Relaxed structures from a DFT study of interstitial Co at the Frank partial of interstitial type in Si (Fd-3m)

They can include metastable forms and reference structures, such as a clean host or a free molecule. Learned potentials proposed many of the starting structures, and made any amorphous part.

The defect in the dipole's cell (CoSi624, charge +1, net moment 2 μB), relaxed in r2SCAN:
625
Lattice="20.0514 -20.3168 -0.0005 20.2121 20.3168 -0.0013 0 0 15.3992" pbc="T T T"
Si 25.357 -12.392 0.02
Si 18.648 -9.759 0.018
Si 14.125 -9.16 0.003
Si 20.897 -9.011 0.039
Si 14.135 -6.769 0.043
Co 27.863 5.501 -0.002
Si 25.536 6.809 0.039
Si 18.793 9.021 0.038
Si 25.579 9.199 0.001
Si 21.041 9.772 0.017
Si 14.335 12.402 0.02
Si 25.372 -10.048 0.059
Si 27.656 -9.519 0.103
Si 27.653 -7.136 0.119
Si 20.92 -6.66 0.079
Si 29.917 -6.557 0.131
Si 23.199 -5.974 0.1
Si 16.37 -5.898 0.067
Si 23.239 -3.598 0.14
Si 16.38 -3.518 0.118
Si 11.799 -2.81 0.12
Si 18.658 -2.739 0.129
Si 21.021 2.745 0.129
Si 27.893 2.782 0.122
Si 23.298 3.522 0.119
Si 16.448 3.605 0.14
Si 23.314 5.897 0.067
Si 16.49 5.981 0.1
Si 9.775 6.563 0.132
Si 18.768 6.67 0.079
Si 12.039 7.145 0.119
Si 12.035 9.527 0.103
Si 14.319 10.058 0.058
Si 29.937 -4.16 0.175
Si 25.527 -2.896 0.167
Si 18.705 -0.367 0.193
Si 20.98 0.374 0.193
Si 14.162 2.896 0.168
Si 9.756 4.166 0.177
Si 25.507 -0.476 0.28
Si 14.173 0.474 0.28
Si 11.913 -0.294 0.425
Si 27.775 0.252 0.434
Si 8.302 -1.338 1.472
Si 31.393 1.356 1.466
Si 6.014 -1.136 1.597
Si 33.681 1.145 1.595
Si 19.75 -19.148 1.749
Si 35.848 -1.946 1.736
Si 33.738 -1.116 1.653
Si 5.955 1.125 1.655
Si 3.845 1.956 1.738
Si 37.815 1.979 1.73
Si 22.09 18.349 1.731
Si 19.943 19.158 1.748
Si 17.562 -15.997 1.835
Si 6.386 -4.765 1.84
Si 8.504 -3.634 1.84
Si 31.184 3.656 1.843
Si 33.308 4.78 1.837
Si 22.131 16.007 1.834
Si 24.118 -16.061 1.869
Si 19.757 -15.204 1.853
Si 26.441 -13.251 1.945
Si 13.093 -13.213 1.879
Si 19.754 -12.873 1.897
Si 15.272 -12.229 1.889
Si 21.989 -12.144 1.919
Si 15.275 -9.873 1.927
Si 10.811 -9.572 1.891
Si 17.503 -9.017 1.947
Si 10.856 -7.192 1.886
Si 33.331 -4.73 1.896
Si 35.626 -4.246 1.867
Si 6.362 4.74 1.898
Si 28.839 7.223 1.893
Si 22.189 9.032 1.944
Si 28.884 9.603 1.878
Si 24.415 9.893 1.924
Si 17.703 12.155 1.918
Si 24.429 12.25 1.885
Si 19.937 12.884 1.896
Si 26.612 13.226 1.867
Si 13.25 13.261 1.944
Si 19.936 15.215 1.852
Si 28.738 -10.438 2.031
Si 22.009 -9.809 1.961
Si 24.285 -9.183 1.986
Si 30.999 -7.491 2.041
Si 24.306 -6.819 2.022
Si 17.518 -6.656 1.989
Si 26.586 -6.203 2.048
Si 12.978 -6.03 1.971
Si 19.78 -5.882 2.008
Si 12.966 -3.593 2.035
Si 19.81 -3.519 2.05
Si 24.454 2.743 2.044
Si 26.721 3.595 2.035
Si 19.909 5.892 2.006
Si 26.685 6.061 2.004
Si 13.104 6.209 2.048
Si 22.171 6.671 1.987
Si 15.384 6.829 2.022
Si 8.693 7.499 2.042
Si 15.406 9.192 1.985
Si 17.681 9.82 1.961
Si 10.953 10.446 2.031
Si 26.622 -3.795 2.084
Si 28.903 -3.16 2.137
Si 22.098 -2.79 2.069
Si 15.226 -2.736 2.05
Si 22.119 -0.413 2.126
Si 17.567 0.421 2.125
Si 17.589 2.798 2.069
Si 10.79 3.158 2.136
Si 19.876 3.529 2.051
Si 13.068 3.802 2.083
Si 15.301 -0.34 2.177
Si 24.388 0.346 2.179
Si 28.822 -0.724 2.434
Si 10.877 0.72 2.425
Si 8.827 -0.069 3.335
Si 30.869 0.083 3.332
Si 5.037 -1.927 3.544
Si 34.656 1.937 3.542
Si 32.54 -1.585 3.574
Si 2.883 -1.159 3.646
Si 36.811 1.169 3.644
Si 7.154 1.596 3.575
Si 20.761 -18.343 3.678
Si 36.846 -1.144 3.661
Si 2.847 1.154 3.663
Si 18.932 18.354 3.677
Si 20.832 -16.001 3.774
Si 23.048 -15.263 3.796
Si 16.466 -15.229 3.764
Si 16.433 -12.908 3.811
Si 23.078 -12.949 3.842
Si 18.645 -12.099 3.827
Si 11.954 -10.233 3.818
Si 9.708 -6.54 3.802
Si 5.182 -4.216 3.756
Si 9.728 -4.149 3.787
Si 32.248 -3.872 3.818
Si 7.444 3.881 3.82
Si 29.963 4.158 3.791
Si 34.51 4.226 3.754
Si 29.986 6.542 3.804
Si 32.117 7.719 3.794
Si 25.578 9.191 3.85
Si 27.743 10.247 3.815
Si 21.049 12.112 3.824
Si 27.787 12.613 3.792
Si 23.261 12.921 3.807
Si 16.614 12.959 3.84
Si 23.226 15.242 3.764
Si 16.644 15.273 3.795
Si 18.86 16.012 3.773
Si 25.357 -12.392 3.871
Si 25.372 -10.048 3.909
Si 18.649 -9.759 3.869
Si 14.115 -9.165 3.853
Si 20.898 -9.01 3.889
Si 14.133 -6.772 3.892
Si 20.921 -6.659 3.929
Si 16.367 -5.899 3.917
Si 23.312 5.906 3.917
Si 16.49 5.981 3.949
Si 18.769 6.67 3.929
Si 25.537 6.801 3.925
Si 18.794 9.021 3.888
Si 21.042 9.771 3.867
Si 14.319 10.058 3.908
Si 14.335 12.401 3.87
Si 27.656 -9.519 3.953
Si 27.653 -7.137 3.97
Si 29.917 -6.557 3.982
Si 23.2 -5.971 3.95
Si 29.937 -4.161 4.028
Si 23.241 -3.595 3.991
Si 16.38 -3.519 3.968
Si 25.528 -2.888 4.018
Si 11.799 -2.811 3.97
Si 18.658 -2.739 3.979
Si 18.706 -0.367 4.042
Si 20.981 0.375 4.043
Si 21.03 2.747 3.978
Si 27.9 2.823 3.972
Si 14.161 2.895 4.018
Si 23.31 3.527 3.969
Si 16.447 3.605 3.991
Si 9.756 4.166 4.027
Si 9.775 6.563 3.982
Si 12.039 7.145 3.969
Si 12.035 9.527 3.953
Si 25.517 -0.466 4.13
Si 14.173 0.474 4.13
Si 11.913 -0.294 4.275
Si 27.777 0.3 4.274
Si 8.302 -1.339 5.322
Si 31.392 1.349 5.321
Si 6.014 -1.137 5.447
Si 33.68 1.146 5.445
Si 33.739 -1.115 5.504
Si 5.955 1.125 5.505
Si 19.749 -19.148 5.599
Si 35.849 -1.946 5.587
Si 3.845 1.956 5.588
Si 37.814 1.979 5.58
Si 22.09 18.349 5.581
Si 19.943 19.158 5.598
Si 24.118 -16.061 5.719
Si 17.561 -15.996 5.684
Si 19.756 -15.204 5.703
Si 13.077 -13.211 5.716
Si 19.754 -12.873 5.748
Si 15.261 -12.232 5.736
Si 10.809 -9.574 5.741
Si 10.856 -7.195 5.737
Si 6.388 -4.769 5.688
Si 33.331 -4.73 5.746
Si 35.626 -4.246 5.717
Si 8.505 -3.635 5.689
Si 31.192 3.645 5.689
Si 6.362 4.74 5.748
Si 33.307 4.781 5.688
Si 28.838 7.211 5.736
Si 28.888 9.59 5.74
Si 24.43 12.248 5.735
Si 19.938 12.884 5.746
Si 26.614 13.221 5.714
Si 19.937 15.215 5.702
Si 22.131 16.007 5.684
Si 26.441 -13.251 5.795
Si 21.988 -12.144 5.769
Si 15.272 -9.875 5.775
Si 22.009 -9.809 5.811
Si 24.285 -9.182 5.836
Si 17.5 -9.019 5.796
Si 17.517 -6.657 5.838
Si 12.977 -6.031 5.821
Si 26.723 6.04 5.826
Si 22.169 6.67 5.84
Si 22.19 9.031 5.795
Si 15.407 9.192 5.835
Si 17.682 9.82 5.81
Si 24.417 9.891 5.775
Si 17.704 12.155 5.768
Si 13.25 13.26 5.794
Si 28.739 -10.438 5.881
Si 30.999 -7.491 5.892
Si 24.306 -6.818 5.872
Si 26.586 -6.201 5.897
Si 19.779 -5.883 5.857
Si 26.622 -3.793 5.933
Si 12.966 -3.594 5.885
Si 19.81 -3.519 5.9
Si 22.098 -2.789 5.918
Si 15.226 -2.736 5.9
Si 24.464 2.744 5.901
Si 17.591 2.798 5.918
Si 19.879 3.529 5.899
Si 26.723 3.603 5.885
Si 13.068 3.802 5.933
Si 19.908 5.892 5.857
Si 13.105 6.209 5.897
Si 15.384 6.829 5.871
Si 8.693 7.499 5.892
Si 10.953 10.446 5.882
Si 28.9 -3.15 5.985
Si 22.121 -0.413 5.975
Si 15.301 -0.341 6.027
Si 24.388 0.348 6.028
Si 17.567 0.421 5.975
Si 10.79 3.158 5.986
Si 28.815 -0.71 6.276
Si 10.877 0.719 6.275
Si 8.827 -0.069 7.184
Si 30.866 0.077 7.183
Si 5.038 -1.929 7.394
Si 32.539 -1.587 7.423
Si 7.155 1.596 7.425
Si 34.656 1.938 7.392
Si 20.761 -18.344 7.528
Si 2.884 -1.16 7.496
Si 36.846 -1.144 7.511
Si 2.847 1.153 7.512
Si 36.81 1.169 7.494
Si 18.932 18.353 7.527
Si 20.831 -16.001 7.623
Si 23.048 -15.262 7.646
Si 16.467 -15.229 7.615
Si 5.184 -4.22 7.605
Si 9.728 -4.15 7.637
Si 29.964 4.163 7.633
Si 34.511 4.228 7.603
Si 32.121 7.719 7.644
Si 27.785 12.613 7.644
Si 23.227 15.242 7.614
Si 16.644 15.272 7.645
Si 18.86 16.011 7.622
Si 16.427 -12.908 7.658
Si 23.078 -12.949 7.691
Si 25.358 -12.391 7.72
Si 18.641 -12.099 7.676
Si 11.956 -10.234 7.666
Si 18.647 -9.759 7.718
Si 14.116 -9.165 7.703
Si 20.896 -9.01 7.739
Si 14.133 -6.773 7.742
Si 9.707 -6.541 7.652
Si 32.247 -3.872 7.668
Si 7.444 3.881 7.669
Si 29.99 6.552 7.65
Si 25.553 6.789 7.736
Si 18.794 9.021 7.738
Si 25.579 9.181 7.7
Si 21.042 9.771 7.716
Si 27.739 10.248 7.664
Si 21.049 12.112 7.674
Si 14.335 12.401 7.72
Si 23.262 12.92 7.656
Si 16.614 12.959 7.69
Si 25.372 -10.048 7.758
Si 27.656 -9.518 7.802
Si 27.653 -7.135 7.819
Si 20.92 -6.659 7.779
Si 29.916 -6.553 7.831
Si 23.199 -5.971 7.8
Si 16.367 -5.899 7.767
Si 23.241 -3.595 7.84
Si 16.38 -3.519 7.818
Si 11.799 -2.812 7.82
Si 18.658 -2.739 7.828
Si 21.031 2.748 7.828
Si 27.896 2.82 7.82
Si 23.309 3.529 7.817
Si 16.449 3.605 7.84
Si 23.322 5.909 7.765
Si 16.49 5.98 7.799
Si 9.775 6.563 7.832
Si 18.768 6.67 7.778
Si 12.039 7.145 7.819
Si 12.036 9.527 7.802
Si 14.319 10.058 7.758
Si 29.935 -4.155 7.876
Si 25.528 -2.887 7.867
Si 18.707 -0.367 7.892
Si 20.982 0.376 7.892
Si 14.162 2.895 7.867
Si 9.756 4.166 7.876
Si 25.517 -0.465 7.979
Si 14.173 0.474 7.979
Si 11.913 -0.294 8.125
Si 27.776 0.304 8.126
Si 8.302 -1.339 9.172
Si 31.391 1.348 9.169
Si 6.014 -1.137 9.296
Si 33.679 1.146 9.294
Si 19.749 -19.148 9.448
Si 35.847 -1.946 9.436
Si 33.738 -1.115 9.353
Si 5.955 1.125 9.354
Si 3.845 1.956 9.438
Si 37.815 1.979 9.43
Si 22.09 18.349 9.43
Si 19.943 19.158 9.448
Si 17.561 -15.996 9.534
Si 6.388 -4.77 9.54
Si 8.505 -3.635 9.539
Si 31.193 3.644 9.53
Si 33.308 4.781 9.537
Si 22.131 16.007 9.533
Si 24.118 -16.061 9.568
Si 19.756 -15.204 9.553
Si 26.441 -13.251 9.644
Si 13.078 -13.211 9.565
Si 19.754 -12.873 9.596
Si 15.261 -12.232 9.587
Si 21.988 -12.144 9.618
Si 15.272 -9.875 9.624
Si 10.809 -9.574 9.589
Si 17.5 -9.019 9.646
Si 10.856 -7.195 9.586
Si 33.331 -4.731 9.595
Si 35.626 -4.246 9.567
Si 6.362 4.74 9.597
Si 28.839 7.212 9.584
Si 22.19 9.032 9.645
Si 28.889 9.59 9.586
Si 24.417 9.892 9.618
Si 17.704 12.155 9.618
Si 24.43 12.249 9.585
Si 19.938 12.884 9.595
Si 26.615 13.22 9.565
Si 13.25 13.26 9.644
Si 19.937 15.215 9.552
Si 28.739 -10.438 9.731
Si 22.009 -9.809 9.66
Si 24.285 -9.182 9.685
Si 30.999 -7.49 9.74
Si 24.306 -6.818 9.721
Si 17.517 -6.657 9.688
Si 26.586 -6.2 9.747
Si 12.977 -6.031 9.67
Si 19.779 -5.883 9.707
Si 12.966 -3.594 9.735
Si 19.81 -3.519 9.749
Si 15.226 -2.736 9.75
Si 24.464 2.744 9.748
Si 19.88 3.528 9.749
Si 26.723 3.604 9.734
Si 19.908 5.892 9.706
Si 26.724 6.039 9.652
Si 13.105 6.209 9.747
Si 22.168 6.67 9.682
Si 15.385 6.829 9.721
Si 8.693 7.499 9.741
Si 15.407 9.192 9.685
Si 17.682 9.82 9.66
Si 10.953 10.447 9.73
Si 26.622 -3.792 9.783
Si 28.9 -3.148 9.836
Si 22.098 -2.789 9.768
Si 22.121 -0.413 9.824
Si 17.568 0.421 9.824
Si 17.592 2.798 9.768
Si 10.79 3.158 9.836
Si 13.068 3.802 9.783
Si 15.302 -0.341 9.877
Si 24.387 0.349 9.876
Si 28.814 -0.706 10.127
Si 10.877 0.72 10.124
Si 8.827 -0.069 11.034
Si 30.865 0.081 11.033
Si 5.038 -1.927 11.243
Si 34.656 1.937 11.241
Si 32.537 -1.586 11.273
Si 2.883 -1.159 11.346
Si 36.811 1.169 11.344
Si 7.154 1.596 11.274
Si 20.761 -18.343 11.378
Si 36.845 -1.144 11.361
Si 2.847 1.154 11.362
Si 18.932 18.354 11.377
Si 20.832 -16.001 11.473
Si 23.048 -15.262 11.496
Si 16.467 -15.229 11.465
Si 16.433 -12.908 11.505
Si 23.078 -12.949 11.54
Si 18.645 -12.099 11.525
Si 11.954 -10.233 11.515
Si 9.708 -6.54 11.502
Si 5.182 -4.216 11.454
Si 9.728 -4.15 11.487
Si 32.248 -3.872 11.517
Si 7.444 3.882 11.519
Si 29.965 4.16 11.474
Si 34.511 4.226 11.452
Si 29.986 6.544 11.498
Si 25.53 6.804 11.537
Si 32.117 7.719 11.494
Si 25.578 9.195 11.55
Si 27.745 10.246 11.514
Si 21.049 12.112 11.524
Si 27.787 12.613 11.496
Si 23.261 12.921 11.505
Si 16.614 12.959 11.54
Si 23.226 15.242 11.464
Si 16.644 15.273 11.495
Si 18.86 16.011 11.472
Si 25.357 -12.392 11.57
Si 25.372 -10.048 11.608
Si 18.649 -9.759 11.567
Si 14.116 -9.165 11.552
Si 20.898 -9.01 11.588
Si 14.133 -6.772 11.591
Si 20.921 -6.659 11.628
Si 23.2 -5.971 11.649
Si 16.367 -5.899 11.616
Si 23.309 5.905 11.613
Si 16.49 5.981 11.65
Si 18.769 6.67 11.628
Si 18.794 9.021 11.588
Si 21.042 9.771 11.566
Si 14.319 10.058 11.608
Si 14.335 12.401 11.569
Si 27.656 -9.519 11.652
Si 27.653 -7.136 11.668
Si 29.917 -6.556 11.68
Si 29.937 -4.16 11.723
Si 23.242 -3.595 11.689
Si 16.38 -3.519 11.667
Si 25.528 -2.887 11.717
Si 11.799 -2.811 11.669
Si 18.658 -2.739 11.678
Si 18.706 -0.367 11.742
Si 20.982 0.375 11.742
Si 21.032 2.747 11.679
Si 27.901 2.828 11.669
Si 14.162 2.895 11.717
Si 23.312 3.526 11.667
Si 16.447 3.605 11.689
Si 9.756 4.166 11.726
Si 9.775 6.563 11.681
Si 12.039 7.145 11.669
Si 12.035 9.527 11.652
Si 25.516 -0.464 11.828
Si 14.173 0.474 11.829
Si 11.913 -0.294 11.975
Si 27.775 0.305 11.979
Si 8.302 -1.338 13.021
Si 31.392 1.352 13.02
Si 6.014 -1.136 13.146
Si 33.68 1.147 13.144
Si 33.737 -1.115 13.203
Si 5.955 1.125 13.204
Si 19.75 -19.148 13.298
Si 35.847 -1.945 13.286
Si 3.845 1.956 13.287
Si 37.815 1.979 13.279
Si 22.09 18.349 13.28
Si 19.943 19.158 13.297
Si 24.118 -16.061 13.418
Si 17.562 -15.997 13.384
Si 19.756 -15.204 13.403
Si 13.09 -13.213 13.404
Si 19.755 -12.873 13.446
Si 15.271 -12.23 13.435
Si 10.813 -9.571 13.44
Si 10.856 -7.192 13.437
Si 6.386 -4.766 13.388
Si 33.331 -4.73 13.445
Si 35.626 -4.245 13.417
Si 8.504 -3.634 13.388
Si 31.188 3.654 13.372
Si 6.362 4.74 13.447
Si 33.31 4.779 13.388
Si 28.841 7.222 13.432
Si 28.888 9.603 13.45
Si 24.429 12.25 13.434
Si 19.937 12.884 13.445
Si 26.612 13.226 13.412
Si 19.936 15.215 13.402
Si 22.131 16.007 13.383
Si 26.441 -13.251 13.494
Si 21.989 -12.144 13.468
Si 15.274 -9.873 13.473
Si 22.009 -9.809 13.51
Si 24.285 -9.182 13.535
Si 17.503 -9.018 13.495
Si 17.518 -6.656 13.537
Si 12.978 -6.03 13.52
Si 26.672 6.082 13.466
Si 22.172 6.671 13.538
Si 22.189 9.032 13.495
Si 15.406 9.192 13.535
Si 17.681 9.82 13.51
Si 24.415 9.892 13.472
Si 17.703 12.155 13.468
Si 13.25 13.261 13.494
Si 28.738 -10.438 13.58
Si 30.999 -7.491 13.59
Si 24.306 -6.819 13.571
Si 26.586 -6.202 13.596
Si 19.78 -5.882 13.557
Si 26.623 -3.795 13.631
Si 12.966 -3.593 13.585
Si 19.81 -3.518 13.599
Si 22.099 -2.789 13.617
Si 15.226 -2.736 13.599
Si 24.458 2.747 13.608
Si 17.589 2.798 13.617
Si 19.877 3.529 13.597
Si 26.729 3.598 13.595
Si 13.068 3.802 13.632
Si 19.909 5.892 13.557
Si 13.105 6.209 13.597
Si 15.384 6.829 13.571
Si 8.693 7.499 13.591
Si 10.953 10.446 13.581
Si 28.903 -3.157 13.683
Si 22.12 -0.412 13.674
Si 15.301 -0.34 13.727
Si 24.388 0.348 13.726
Si 17.567 0.421 13.674
Si 10.79 3.158 13.685
Si 28.819 -0.72 13.971
Si 10.877 0.72 13.974
Si 8.827 -0.068 14.884
Si 30.864 0.082 14.882
Si 5.038 -1.927 15.093
Si 32.537 -1.584 15.123
Si 7.154 1.596 15.124
Si 34.657 1.937 15.091
Si 20.761 -18.343 15.228
Si 2.883 -1.159 15.196
Si 36.846 -1.144 15.21
Si 2.847 1.154 15.212
Si 36.812 1.169 15.194
Si 18.932 18.354 15.227
Si 20.832 -16.001 15.323
Si 23.049 -15.262 15.346
Si 16.468 -15.23 15.315
Si 5.182 -4.216 15.304
Si 9.727 -4.147 15.337
Si 29.952 4.124 15.327
Si 34.512 4.226 15.303
Si 32.171 7.733 15.345
Si 27.783 12.626 15.344
Si 23.226 15.242 15.314
Si 16.644 15.273 15.345
Si 18.86 16.012 15.322
Si 16.433 -12.908 15.357
Si 23.078 -12.949 15.39
Si 18.645 -12.099 15.375
Si 11.962 -10.219 15.367
Si 9.708 -6.536 15.352
Si 32.248 -3.871 15.367
Si 7.444 3.882 15.369
Si 30.033 6.58 15.353
Si 27.734 10.264 15.364
Si 21.049 12.112 15.374
Si 23.261 12.921 15.356
Si 16.613 12.959 15.39
